Relaxed structures from a DFT study of these cases:
- bis(cyclopentadienyl)cobalt adsorbed on a full inhibitor layer of aniline (bound by aniline → C6H6N* + ½ H2; 2.0 per nm²) on bare Co(0001)
- the reaction CoCp2 → C10H9Co* + H* (by C-H scission; CoCp2 = bis(cyclopentadienyl)cobalt) at a full inhibitor layer of aniline (bound by aniline → C6H6N* + ½ H2; 2.0 per nm²) on bare Co(0001)
- the reaction [C6H5N]H* + CoCp2 → [C6H5N]Co(C5H5)* + CpH (CoCp2 = bis(cyclopentadienyl)cobalt) at a full inhibitor layer of aniline (bound by aniline → C6H6N* + ½ H2; 2.0 per nm²) on bare Co(0001)
- the reaction CoCp2 → Co(C5H5)* + C5H5* (CoCp2 = bis(cyclopentadienyl)cobalt) at a full inhibitor layer of aniline (bound by aniline → C6H6N* + ½ H2; 2.0 per nm²) on bare Co(0001)
- bis(cyclopentadienyl)cobalt adsorbed on a full inhibitor layer of aniline (bound by aniline → C6H6N* + ½ H2; 2.0 per nm²), less one molecule per cell, on bare Co(0001)
- the reaction CoCp2 → Co(C5H5)* + C5H5* (CoCp2 = bis(cyclopentadienyl)cobalt) at a full inhibitor layer of aniline (bound by aniline → C6H6N* + ½ H2; 2.0 per nm²), less one molecule per cell, on bare Co(0001)
- the reaction CoCp2 → C10H9Co* + H* (by C-H scission; CoCp2 = bis(cyclopentadienyl)cobalt) at a full inhibitor layer of aniline (bound by aniline → C6H6N* + ½ H2; 2.0 per nm²), less one molecule per cell, on bare Co(0001)
- the reaction [C6H5N]H* + CoCp2 → [C6H5N]Co(C5H5)* + CpH (CoCp2 = bis(cyclopentadienyl)cobalt) at a full inhibitor layer of aniline (bound by aniline → C6H6N* + ½ H2; 2.0 per nm²), less one molecule per cell, on bare Co(0001)

They can include metastable forms and reference structures, such as a clean host or a free molecule. Learned potentials proposed many of the starting structures, and made any amorphous part.

A slab (C28Co113H28N3, net moment 199.8 μB), relaxed in r2SCAN+rVV10 with the first 56 atoms held:
172
Lattice="13.0347 0 0 -6.5174 11.2884 0 0 0 27.5" pbc="T T F"
Co 3.724 0.537 6
Co 10.242 0.537 6
Co -0.466 1.344 6
Co 6.052 1.344 6
Co 1.862 2.15 6
Co 8.38 2.15 6
Co 4.19 2.957 6
Co 10.707 2.957 6
Co 0 3.763 6
Co 6.517 3.763 6
Co 2.328 4.569 6
Co 8.845 4.569 6
Co -1.862 5.375 6
Co 4.655 5.375 6
Co 0.465 6.182 6
Co 6.983 6.182 6
Co -3.724 6.988 6
Co 2.793 6.988 6
Co -1.397 7.794 6
Co 5.121 7.794 6
Co 0.931 8.601 6
Co 7.448 8.601 6
Co -3.259 9.407 6
Co 3.259 9.407 6
Co -0.931 10.213 6
Co 5.586 10.213 6
Co -5.121 11.02 6
Co 1.397 11.02 6
Co 5.121 0.269 8.001
Co 11.638 0.269 8.001
Co 0.931 1.075 8.001
Co 7.448 1.075 8.001
Co 3.259 1.881 8.001
Co 9.776 1.881 8.001
Co -0.931 2.688 8.001
Co 5.586 2.688 8.001
Co 1.397 3.494 8.001
Co 7.914 3.494 8.001
Co 3.724 4.3 8.001
Co 10.242 4.3 8.001
Co -0.465 5.107 8.001
Co 6.052 5.107 8.001
Co 1.862 5.913 8.001
Co 8.38 5.913 8.001
Co -2.328 6.719 8.001
Co 4.19 6.719 8.001
Co 0 7.526 8.001
Co 6.517 7.526 8.001
Co -4.19 8.332 8.001
Co 2.328 8.332 8.001
Co -1.862 9.138 8.001
Co 4.655 9.138 8.001
Co 0.466 9.945 8.001
Co 6.983 9.945 8.001
Co -3.724 10.751 8.001
Co 2.793 10.751 8.001
Co 6.504 3.75 10.035
Co 0.019 3.775 10.015
Co 2.329 4.589 10.032
Co -1.853 5.37 10.04
Co 7.016 6.172 10.041
Co -1.373 7.788 10.048
Co 5.11 7.781 10.045
Co -3.246 9.412 10.014
Co 3.252 9.421 10.005
Co 3.722 0.526 10.088
Co 10.249 0.565 10.066
Co 6.037 1.348 10.1
Co -0.451 1.356 10.063
Co 1.863 2.12 10.071
Co 8.402 2.137 10.065
Co 4.186 2.941 10.052
Co 10.705 2.969 10.064
Co 8.885 4.581 10.071
Co 4.666 5.397 10.056
Co 0.496 6.226 10.07
Co -3.732 6.997 10.053
Co 2.815 6.998 10.105
Co 0.908 8.614 10.114
Co 7.438 8.626 10.052
Co -0.91 10.24 10.071
Co 5.596 10.212 10.057
Co -5.155 11.029 10.133
Co 1.38 11.029 10.054
Co -0.904 2.722 11.935
Co 1.42 3.49 11.927
Co 7.908 3.553 11.905
Co 3.743 4.26 11.912
Co -0.402 5.12 11.913
Co -2.325 6.708 11.924
Co 6.489 7.503 11.925
Co -4.206 8.328 11.941
Co -1.843 9.122 11.904
Co 4.635 9.132 11.919
Co 2.776 10.79 11.927
Co 11.644 0.283 11.953
Co 7.418 1.133 12.03
Co 3.29 1.884 12.044
Co 6.06 5.126 11.955
Co 2.344 8.405 11.958
Co -3.749 10.67 11.967
Co 5.088 0.266 12.108
Co 9.79 1.954 12.111
Co 5.61 2.704 12.067
Co 10.341 4.346 12.086
Co 1.935 5.88 12.055
Co 8.398 5.93 12.085
Co 4.228 6.689 12.146
Co 0.452 10.015 12.113
Co 0.895 1.117 12.156
Co -0.04 7.5 12.157
Co 6.922 9.867 12.156
N 4.037 0.867 13.748
N 6.729 2.155 13.668
N 2.989 6.49 13.705
C 7.822 3.03 13.896
C 7.589 4.45 13.891
C 2.043 7.511 13.912
C 2.777 0.295 13.953
C 2.468 8.876 13.976
C -3.868 10.161 14.008
C 9.169 2.525 14.078
C 10.251 3.47 14.14
H 6.567 4.775 14.114
C 10.012 4.877 14.122
C 8.663 5.394 14.086
C 0.646 7.186 14.14
C -5.184 9.567 14.125
C 1.473 9.927 14.081
C 0.325 0.533 14.218
C 1.606 1.126 14.156
C -0.313 8.222 14.214
C 0.095 9.608 14.175
C 6.697 10.385 14.2
H 4.204 1.692 14.32
H 3.49 9.076 14.286
H -3.001 9.589 14.321
H 6.5 1.524 14.433
H 2.993 5.762 14.411
H 1.804 10.904 14.418
H 9.3 1.55 14.539
H 1.76 2.145 14.497
H 11.22 3.124 14.486
H -2.234 5.531 14.482
H 0.407 6.185 14.485
H 7.779 8.539 14.468
H -0.6 10.356 14.541
H -0.513 1.121 14.576
H 4.359 3.905 14.576
H 8.453 6.329 14.595
H -1.303 7.993 14.593
H 5.778 9.957 14.582
H 5.498 7.021 14.904
C 4.264 3.798 15.653
C 5.422 6.983 15.984
H 2.181 4.474 16.075
H 6.32 3.136 16.254
H 3.334 7.658 16.35
C 3.132 4.106 16.435
C 5.314 3.395 16.55
H 7.388 6.114 16.625
C 4.277 7.31 16.741
C 6.412 6.487 16.9
Co 4.747 5.3 17.033
C 3.475 3.884 17.815
C 4.796 3.373 17.874
C 4.564 7.034 18.122
C 5.908 6.595 18.226
H 2.818 4.048 18.656
H 5.341 3.112 18.768
H 3.876 7.167 18.943
H 6.417 6.296 19.129

A slab (C28Co113H28N3, net moment 200 μB), relaxed in r2SCAN+rVV10 with the first 56 atoms held:
172
Lattice="13.0347 0 0 -6.5174 11.2884 0 0 0 27.5" pbc="T T F"
Co 3.724 0.537 6
Co 10.242 0.537 6
Co -0.466 1.344 6
Co 6.052 1.344 6
Co 1.862 2.15 6
Co 8.38 2.15 6
Co 4.19 2.957 6
Co 10.707 2.957 6
Co 0 3.763 6
Co 6.517 3.763 6
Co 2.328 4.569 6
Co 8.845 4.569 6
Co -1.862 5.375 6
Co 4.655 5.375 6
Co 0.465 6.182 6
Co 6.983 6.182 6
Co -3.724 6.988 6
Co 2.793 6.988 6
Co -1.397 7.794 6
Co 5.121 7.794 6
Co 0.931 8.601 6
Co 7.448 8.601 6
Co -3.259 9.407 6
Co 3.259 9.407 6
Co -0.931 10.213 6
Co 5.586 10.213 6
Co -5.121 11.02 6
Co 1.397 11.02 6
Co 5.121 0.269 8.001
Co 11.638 0.269 8.001
Co 0.931 1.075 8.001
Co 7.448 1.075 8.001
Co 3.259 1.881 8.001
Co 9.776 1.881 8.001
Co -0.931 2.688 8.001
Co 5.586 2.688 8.001
Co 1.397 3.494 8.001
Co 7.914 3.494 8.001
Co 3.724 4.3 8.001
Co 10.242 4.3 8.001
Co -0.465 5.107 8.001
Co 6.052 5.107 8.001
Co 1.862 5.913 8.001
Co 8.38 5.913 8.001
Co -2.328 6.719 8.001
Co 4.19 6.719 8.001
Co 0 7.526 8.001
Co 6.517 7.526 8.001
Co -4.19 8.332 8.001
Co 2.328 8.332 8.001
Co -1.862 9.138 8.001
Co 4.655 9.138 8.001
Co 0.466 9.945 8.001
Co 6.983 9.945 8.001
Co -3.724 10.751 8.001
Co 2.793 10.751 8.001
Co 10.253 0.547 10.047
Co 8.383 2.139 10.048
Co 4.195 2.941 10.041
Co 0.021 3.775 10.015
Co 6.513 3.758 10.047
Co 2.334 4.588 10.031
Co 7.015 6.18 10.044
Co 5.108 7.782 10.041
Co 7.438 8.634 10.047
Co -3.245 9.417 10.014
Co 3.249 9.419 10.005
Co 3.728 0.528 10.088
Co 6.045 1.34 10.111
Co -0.449 1.353 10.056
Co 1.868 2.123 10.069
Co 10.709 2.978 10.057
Co 8.88 4.597 10.085
Co -1.856 5.366 10.055
Co 4.671 5.396 10.054
Co 0.493 6.223 10.076
Co -3.731 7.001 10.054
Co 2.814 6.994 10.1
Co -1.378 7.78 10.054
Co 0.902 8.612 10.11
Co -0.912 10.236 10.069
Co 5.597 10.211 10.061
Co -5.152 11.032 10.133
Co 1.383 11.032 10.064
Co -0.891 2.721 11.923
Co 1.423 3.5 11.928
Co 7.959 3.525 11.921
Co 3.753 4.258 11.903
Co -0.413 5.114 11.924
Co -2.338 6.692 11.942
Co 6.478 7.531 11.916
Co -4.206 8.348 11.926
Co 2.339 8.393 11.948
Co -1.845 9.116 11.906
Co 4.632 9.127 11.919
Co 2.77 10.772 11.939
Co 11.661 0.274 11.953
Co 3.304 1.891 12.039
Co 9.822 1.889 11.97
Co 6.064 5.136 11.963
Co -3.747 10.678 11.97
Co 5.09 0.267 12.116
Co 0.902 1.133 12.146
Co 7.423 1.132 12.062
Co 5.627 2.705 12.054
Co 10.321 4.307 12.13
Co 1.928 5.873 12.054
Co 8.367 5.967 12.09
Co 4.221 6.686 12.139
Co 0.447 10.021 12.109
Co -0.04 7.5 12.156
Co 6.924 9.878 12.172
N 6.803 2.239 13.655
N 2.979 6.503 13.696
N 4.056 0.894 13.751
C 9.164 2.994 13.924
C 7.755 3.269 13.909
C 7.362 4.652 13.912
C 2.054 7.544 13.905
C 2.783 0.347 13.953
C 2.506 8.903 13.957
C -3.891 10.218 14.022
C 1.626 1.203 14.14
H 9.472 1.947 14.07
H 6.304 4.875 14.1
C 8.318 5.702 14.14
C 0.654 7.247 14.149
C -5.219 9.653 14.145
C 1.531 9.973 14.064
C 0.333 0.638 14.209
C 10.134 4.023 14.182
C 9.71 5.377 14.187
C -0.283 8.301 14.225
C 0.147 9.678 14.176
C 6.677 10.492 14.203
H 4.223 1.727 14.314
H 3.534 9.084 14.263
H -3.035 9.632 14.341
H 2.998 5.796 14.422
H 1.881 10.947 14.394
H 6.484 1.72 14.472
H 1.8 2.222 14.467
H -2.623 6.145 14.5
H 0.397 6.253 14.5
H 7.978 6.644 14.548
H 7.724 8.638 14.514
H -0.531 10.44 14.546
H -0.491 1.249 14.562
H -1.919 3.757 14.553
H 4.269 3.905 14.575
H -1.276 8.095 14.606
H 5.749 10.086 14.588
H 5.41 7.081 14.979
C 4.148 3.799 15.649
H 2.055 4.478 16.011
C 5.293 7.025 16.055
H 6.188 3.169 16.325
H 3.185 7.677 16.348
C 2.996 4.117 16.403
C 5.168 3.418 16.581
H 7.223 6.134 16.761
C 4.112 7.318 16.77
C 6.236 6.504 16.999
Co 4.571 5.313 17.056
C 3.279 3.861 17.792
C 4.601 3.378 17.893
C 4.349 7.049 18.166
C 5.678 6.6 18.312
H 2.589 4.011 18.608
H 5.119 3.117 18.801
H 3.629 7.178 18.96
H 6.155 6.29 19.228

A slab (C18Co112H18N3, net moment 199.4 μB), relaxed in r2SCAN+rVV10 with the first 56 atoms held:
151
Lattice="13.0347 0 0 -6.5174 11.2884 0 0 0 22.5" pbc="T T F"
Co 3.724 0.537 6
Co 10.242 0.537 6
Co -0.466 1.344 6
Co 6.052 1.344 6
Co 1.862 2.15 6
Co 8.38 2.15 6
Co 4.19 2.957 6
Co 10.707 2.957 6
Co 0 3.763 6
Co 6.517 3.763 6
Co 2.328 4.569 6
Co 8.845 4.569 6
Co -1.862 5.375 6
Co 4.655 5.375 6
Co 0.465 6.182 6
Co 6.983 6.182 6
Co -3.724 6.988 6
Co 2.793 6.988 6
Co -1.397 7.794 6
Co 5.121 7.794 6
Co 0.931 8.601 6
Co 7.448 8.601 6
Co -3.259 9.407 6
Co 3.259 9.407 6
Co -0.931 10.213 6
Co 5.586 10.213 6
Co -5.121 11.02 6
Co 1.397 11.02 6
Co 5.121 0.269 8.001
Co 11.638 0.269 8.001
Co 0.931 1.075 8.001
Co 7.448 1.075 8.001
Co 3.259 1.881 8.001
Co 9.776 1.881 8.001
Co -0.931 2.688 8.001
Co 5.586 2.688 8.001
Co 1.397 3.494 8.001
Co 7.914 3.494 8.001
Co 3.724 4.3 8.001
Co 10.242 4.3 8.001
Co -0.465 5.107 8.001
Co 6.052 5.107 8.001
Co 1.862 5.913 8.001
Co 8.38 5.913 8.001
Co -2.328 6.719 8.001
Co 4.19 6.719 8.001
Co 0 7.526 8.001
Co 6.517 7.526 8.001
Co -4.19 8.332 8.001
Co 2.328 8.332 8.001
Co -1.862 9.138 8.001
Co 4.655 9.138 8.001
Co 0.466 9.945 8.001
Co 6.983 9.945 8.001
Co -3.724 10.751 8.001
Co 2.793 10.751 8.001
Co 10.261 0.543 10.04
Co 10.704 2.963 10.03
Co 2.802 7.003 10.016
Co -1.371 7.809 10.028
Co 5.127 7.791 10.034
Co 7.442 8.604 10.048
Co -3.268 9.412 10.023
Co 3.256 9.414 10.039
Co 1.409 11.047 10.045
Co 3.732 0.525 10.057
Co 6.056 1.334 10.105
Co -0.453 1.353 10.056
Co 1.835 2.144 10.077
Co 8.365 2.141 10.059
Co 4.191 2.958 10.06
Co 0.022 3.81 10.066
Co 6.516 3.78 10.086
Co 2.349 4.582 10.065
Co 8.843 4.587 10.055
Co -1.841 5.371 10.062
Co 4.685 5.363 10.084
Co 0.442 6.204 10.116
Co 7.011 6.153 10.1
Co -3.727 6.984 10.07
Co 0.93 8.608 10.057
Co -0.934 10.25 10.055
Co 5.597 10.214 10.059
Co -5.144 11.028 10.125
Co 3.259 1.854 11.927
Co 9.806 1.866 11.945
Co -0.908 2.735 11.916
Co 1.895 5.975 11.931
Co -2.275 6.742 11.922
Co 4.18 6.724 11.934
Co 6.491 7.479 11.939
Co -1.853 9.141 11.903
Co 4.62 9.131 11.945
Co 0.463 9.99 11.924
Co 11.645 0.265 11.976
Co 5.613 2.675 12.001
Co 1.456 3.491 12.023
Co 7.998 3.46 11.956
Co 10.291 4.312 11.964
Co -4.187 8.351 11.952
Co 2.314 8.362 11.988
Co -3.748 10.703 12.005
Co 2.79 10.76 11.955
Co 7.443 1.044 12.124
Co 0.869 1.091 12.144
Co 3.753 4.258 12.078
Co 8.456 5.931 12.123
Co 0.001 7.634 12.131
Co 6.918 9.854 12.079
Co 5.093 0.227 12.167
Co -0.461 5.12 12.175
Co 6.044 5.119 12.154
N 6.497 1.923 13.677
N 2.559 4.15 13.688
N 3.855 0.626 13.789
C 7.03 3.208 13.902
C 1.684 5.233 13.895
C 2.202 6.57 13.916
C 2.589 0.085 13.985
C 8.449 3.35 13.951
C 9.024 4.667 14
C 1.28 7.683 14.032
C -4.086 9.948 13.997
H 3.869 1.609 14.084
C 6.19 4.369 14.148
C -5.426 9.397 14.068
C 6.468 10.244 14.108
C 0.127 0.383 14.165
C 1.428 0.938 14.155
H 9.048 2.485 14.227
H 10.081 4.724 14.248
C 0.278 5.001 14.176
C 8.209 5.818 14.195
H 3.243 6.708 14.209
C -0.111 7.448 14.206
C 6.781 5.652 14.25
C -0.599 6.101 14.274
H 1.679 8.65 14.331
H -3.247 9.349 14.341
H 5.915 1.543 14.416
H 2.516 3.451 14.423
H 7.492 8.377 14.41
H 5.52 9.83 14.437
H 12.334 0.987 14.519
H 5.171 4.211 14.482
H 1.574 1.924 14.576
H -0.017 4.029 14.559
H 6.177 6.472 14.625
H 8.66 6.713 14.605
H -0.734 8.249 14.586
H -1.594 5.959 14.677

A slab (C28Co113H28N3, net moment 198.2 μB), relaxed in r2SCAN+rVV10 with the first 56 atoms held:
172
Lattice="13.0347 0 0 -6.5174 11.2884 0 0 0 27.5" pbc="T T F"
Co 3.724 0.537 6
Co 10.242 0.537 6
Co -0.466 1.344 6
Co 6.052 1.344 6
Co 1.862 2.15 6
Co 8.38 2.15 6
Co 4.19 2.957 6
Co 10.707 2.957 6
Co 0 3.763 6
Co 6.517 3.763 6
Co 2.328 4.569 6
Co 8.845 4.569 6
Co -1.862 5.375 6
Co 4.655 5.375 6
Co 0.465 6.182 6
Co 6.983 6.182 6
Co -3.724 6.988 6
Co 2.793 6.988 6
Co -1.397 7.794 6
Co 5.121 7.794 6
Co 0.931 8.601 6
Co 7.448 8.601 6
Co -3.259 9.407 6
Co 3.259 9.407 6
Co -0.931 10.213 6
Co 5.586 10.213 6
Co -5.121 11.02 6
Co 1.397 11.02 6
Co 5.121 0.269 8.001
Co 11.638 0.269 8.001
Co 0.931 1.075 8.001
Co 7.448 1.075 8.001
Co 3.259 1.881 8.001
Co 9.776 1.881 8.001
Co -0.931 2.688 8.001
Co 5.586 2.688 8.001
Co 1.397 3.494 8.001
Co 7.914 3.494 8.001
Co 3.724 4.3 8.001
Co 10.242 4.3 8.001
Co -0.465 5.107 8.001
Co 6.052 5.107 8.001
Co 1.862 5.913 8.001
Co 8.38 5.913 8.001
Co -2.328 6.719 8.001
Co 4.19 6.719 8.001
Co 0 7.526 8.001
Co 6.517 7.526 8.001
Co -4.19 8.332 8.001
Co 2.328 8.332 8.001
Co -1.862 9.138 8.001
Co 4.655 9.138 8.001
Co 0.466 9.945 8.001
Co 6.983 9.945 8.001
Co -3.724 10.751 8.001
Co 2.793 10.751 8.001
Co 3.736 0.542 10.041
Co -0.46 1.35 10.037
Co 8.36 2.138 10.033
Co 4.188 2.957 10.045
Co 10.689 2.968 10.045
Co 2.805 7 10.01
Co 5.129 7.791 10.018
Co -3.259 9.397 10.014
Co -0.931 10.242 10.037
Co 5.595 10.208 10.034
Co 10.228 0.516 10.076
Co 6.07 1.333 10.098
Co 1.84 2.14 10.078
Co 0.013 3.8 10.068
Co 6.504 3.791 10.054
Co 2.349 4.572 10.061
Co 8.854 4.612 10.064
Co -1.848 5.356 10.082
Co 4.679 5.364 10.081
Co 0.446 6.19 10.118
Co 7.003 6.181 10.06
Co -3.721 7.011 10.082
Co -1.37 7.797 10.058
Co 0.925 8.594 10.055
Co 7.471 8.623 10.079
Co 3.242 9.434 10.063
Co -5.141 11.025 10.064
Co 1.443 11.035 10.097
Co 11.616 0.284 11.932
Co 9.786 1.869 11.943
Co -0.91 2.695 11.916
Co 7.963 3.465 11.885
Co 1.914 5.95 11.925
Co -2.306 6.722 11.937
Co 4.211 6.695 11.928
Co 6.499 7.534 11.928
Co -1.857 9.142 11.935
Co 4.63 9.122 11.942
Co 0.441 9.984 11.914
Co -3.722 10.731 11.895
Co 3.292 1.858 11.965
Co 5.623 2.689 11.976
Co 1.466 3.458 12.011
Co 2.303 8.322 11.977
Co 6.873 9.938 12.047
Co 5.129 0.27 12.104
Co 0.916 1.037 12.103
Co 3.783 4.245 12.081
Co 10.224 4.295 12.071
Co 6.116 5.122 12.108
Co 8.417 6.004 12.082
Co 0.004 7.601 12.136
Co -4.207 8.406 12.098
Co 7.437 1.048 12.185
Co -0.476 5.089 12.155
Co 2.778 10.751 12.37
H 3.351 9.243 13.01
N 6.561 2.149 13.641
N 3.946 0.836 13.659
N 2.573 3.989 13.691
C 2.83 0.015 13.873
C 8.729 3.246 13.852
C 7.305 3.331 13.862
C 1.676 5.049 13.893
C 2.188 6.382 13.918
C -3.473 9.879 13.895
H 9.149 2.267 14.05
C 1.275 7.503 14
C 1.494 0.556 14.066
C 9.565 4.387 14.066
C 6.657 4.605 14.077
C 0.266 4.822 14.149
C 8.92 5.672 14.12
C 7.491 5.771 14.132
C -4.568 8.968 14.094
C 7.132 9.507 14.101
C -6.119 10.917 14.089
H 3.231 6.506 14.199
C -0.113 7.278 14.194
H -2.462 9.561 14.16
C 2.379 11.17 14.249
H 4.038 1.629 14.292
C -0.603 5.931 14.255
H 1.687 8.461 14.297
H 2.466 3.228 14.354
H 6.324 8.873 14.447
H 5.94 11.276 14.398
H 6.104 1.742 14.453
H -0.043 3.844 14.505
H 5.667 4.621 14.526
H -3.537 6.503 14.502
H 7.041 6.692 14.486
H 1.379 1.51 14.578
H 10.496 4.221 14.598
H -0.729 8.067 14.612
H -1.588 5.791 14.669
H -4.384 8.066 14.662
H 0.434 10.172 14.748
H 10.691 1.042 14.94
H 4.249 8.169 15.049
C 1.249 10.809 15.072
C 9.711 0.648 15.176
C 3.981 8.568 16.018
C 7.78 0.212 16.326
Co 2.858 10.275 16.26
C 9.001 0.935 16.389
H 5.629 10.021 16.427
H 2.014 7.601 16.46
C 4.702 9.563 16.738
C 2.794 8.287 16.753
H 7.022 0.162 17.095
H 9.349 1.542 17.213
C 2.807 9.072 17.947
C 3.986 9.856 17.941
H 2.031 9.093 18.695
H 4.27 10.587 18.682

A slab (C28Co113H28N3, net moment 199.6 μB), relaxed in r2SCAN+rVV10 with the first 56 atoms held:
172
Lattice="13.0347 0 0 -6.5174 11.2884 0 0 0 27.5" pbc="T T F"
Co 3.724 0.537 6
Co 10.242 0.537 6
Co -0.466 1.344 6
Co 6.052 1.344 6
Co 1.862 2.15 6
Co 8.38 2.15 6
Co 4.19 2.957 6
Co 10.707 2.957 6
Co 0 3.763 6
Co 6.517 3.763 6
Co 2.328 4.569 6
Co 8.845 4.569 6
Co -1.862 5.375 6
Co 4.655 5.375 6
Co 0.465 6.182 6
Co 6.983 6.182 6
Co -3.724 6.988 6
Co 2.793 6.988 6
Co -1.397 7.794 6
Co 5.121 7.794 6
Co 0.931 8.601 6
Co 7.448 8.601 6
Co -3.259 9.407 6
Co 3.259 9.407 6
Co -0.931 10.213 6
Co 5.586 10.213 6
Co -5.121 11.02 6
Co 1.397 11.02 6
Co 5.121 0.269 8.001
Co 11.638 0.269 8.001
Co 0.931 1.075 8.001
Co 7.448 1.075 8.001
Co 3.259 1.881 8.001
Co 9.776 1.881 8.001
Co -0.931 2.688 8.001
Co 5.586 2.688 8.001
Co 1.397 3.494 8.001
Co 7.914 3.494 8.001
Co 3.724 4.3 8.001
Co 10.242 4.3 8.001
Co -0.465 5.107 8.001
Co 6.052 5.107 8.001
Co 1.862 5.913 8.001
Co 8.38 5.913 8.001
Co -2.328 6.719 8.001
Co 4.19 6.719 8.001
Co 0 7.526 8.001
Co 6.517 7.526 8.001
Co -4.19 8.332 8.001
Co 2.328 8.332 8.001
Co -1.862 9.138 8.001
Co 4.655 9.138 8.001
Co 0.466 9.945 8.001
Co 6.983 9.945 8.001
Co -3.724 10.751 8.001
Co 2.793 10.751 8.001
Co -0.462 1.349 10.019
Co 10.699 2.935 10.043
Co 8.843 4.566 10.049
Co -1.843 5.365 10.045
Co 2.801 6.995 10.021
Co 5.133 7.804 10.038
Co -3.261 9.391 10.048
Co -0.939 10.241 10.042
Co -5.136 11.017 10.049
Co 3.727 0.548 10.065
Co 10.223 0.53 10.079
Co 6.069 1.339 10.053
Co 1.864 2.161 10.07
Co 8.375 2.177 10.096
Co 4.185 2.975 10.053
Co 0.018 3.793 10.068
Co 6.55 3.791 10.067
Co 2.35 4.584 10.095
Co 4.677 5.363 10.075
Co 0.44 6.184 10.133
Co 6.984 6.196 10.058
Co -3.709 7.006 10.053
Co -1.363 7.807 10.062
Co 0.929 8.587 10.061
Co 7.477 8.625 10.096
Co 3.25 9.427 10.058
Co 5.605 10.201 10.061
Co 1.428 11.03 10.077
Co 11.634 0.267 11.916
Co -0.927 2.684 11.922
Co 5.609 2.697 11.883
Co 10.232 4.273 11.929
Co 8.418 5.925 11.93
Co -2.283 6.685 11.924
Co 4.213 6.71 11.927
Co 0.438 9.968 11.911
Co -3.748 10.73 11.922
Co 0.907 1.097 11.961
Co 7.473 1.075 12.025
Co 3.296 1.884 12.028
Co 9.754 1.89 12.032
Co 1.454 3.478 12.035
Co 1.893 5.988 11.963
Co 6.512 7.52 11.972
Co 2.316 8.349 11.991
Co 4.631 9.14 11.98
Co -1.841 9.156 11.956
Co 5.148 0.323 12.073
Co 7.923 3.548 12.134
Co 3.75 4.28 12.126
Co 6.057 5.142 12.084
Co -4.16 8.281 12.116
Co 6.933 9.951 12.108
Co -0.514 5.054 12.162
Co -0.002 7.592 12.159
Co 2.803 10.78 12.227
H 3.292 9.335 13.058
N 3.88 0.799 13.637
N 2.579 4.024 13.735
N 6.734 4.032 13.676
C 8.896 0.7 13.756
H 6.001 3.369 13.946
C 1.61 5.018 13.936
C -3.072 9.657 13.886
C -3.54 11.016 13.884
C -4.969 11.205 13.884
C 2.014 6.387 14.005
H 1.179 0.939 14.057
C 0.214 4.671 14.134
C 1.007 7.422 14.115
C -3.955 8.551 14.139
H -1.996 9.527 14.058
C 7.161 10.112 14.138
C -0.761 5.693 14.225
C -0.368 7.082 14.203
C 7.672 8.778 14.155
H 2.473 3.209 14.334
H 3.036 6.596 14.31
H 6.809 0.093 14.396
H 10.85 1.675 14.36
H 1.325 8.409 14.43
H 4.278 1.231 14.467
H -0.019 3.666 14.47
H 9.069 5.011 14.456
H -3.559 7.629 14.541
H 7.023 7.969 14.482
H 6.169 10.315 14.522
C 7.675 0.718 14.575
C 9.792 1.553 14.55
H -1.745 5.444 14.607
H -1.063 7.806 14.61
C 6.972 4.822 14.815
C 8.256 5.282 15.126
H 3.671 8.964 15.254
H 4.916 4.806 15.44
C 7.773 1.668 15.639
C 9.093 2.184 15.627
C 5.921 5.134 15.693
Co 9.121 0.195 15.917
C 3.405 9.587 16.096
H 9.502 2.898 16.325
C 8.482 6.018 16.283
H 7 1.918 16.351
H 5.265 10.777 16.448
H -3.544 6.346 16.518
H 1.26 9.078 16.477
C 2.131 9.663 16.728
C 4.243 10.557 16.714
C 6.154 5.878 16.84
C 7.437 6.325 17.148
H 5.325 6.115 17.499
C 2.2 10.641 17.769
C 3.502 11.196 17.758
H 7.619 6.903 18.045
H 10.38 0.702 18.392
H 1.386 10.938 18.412
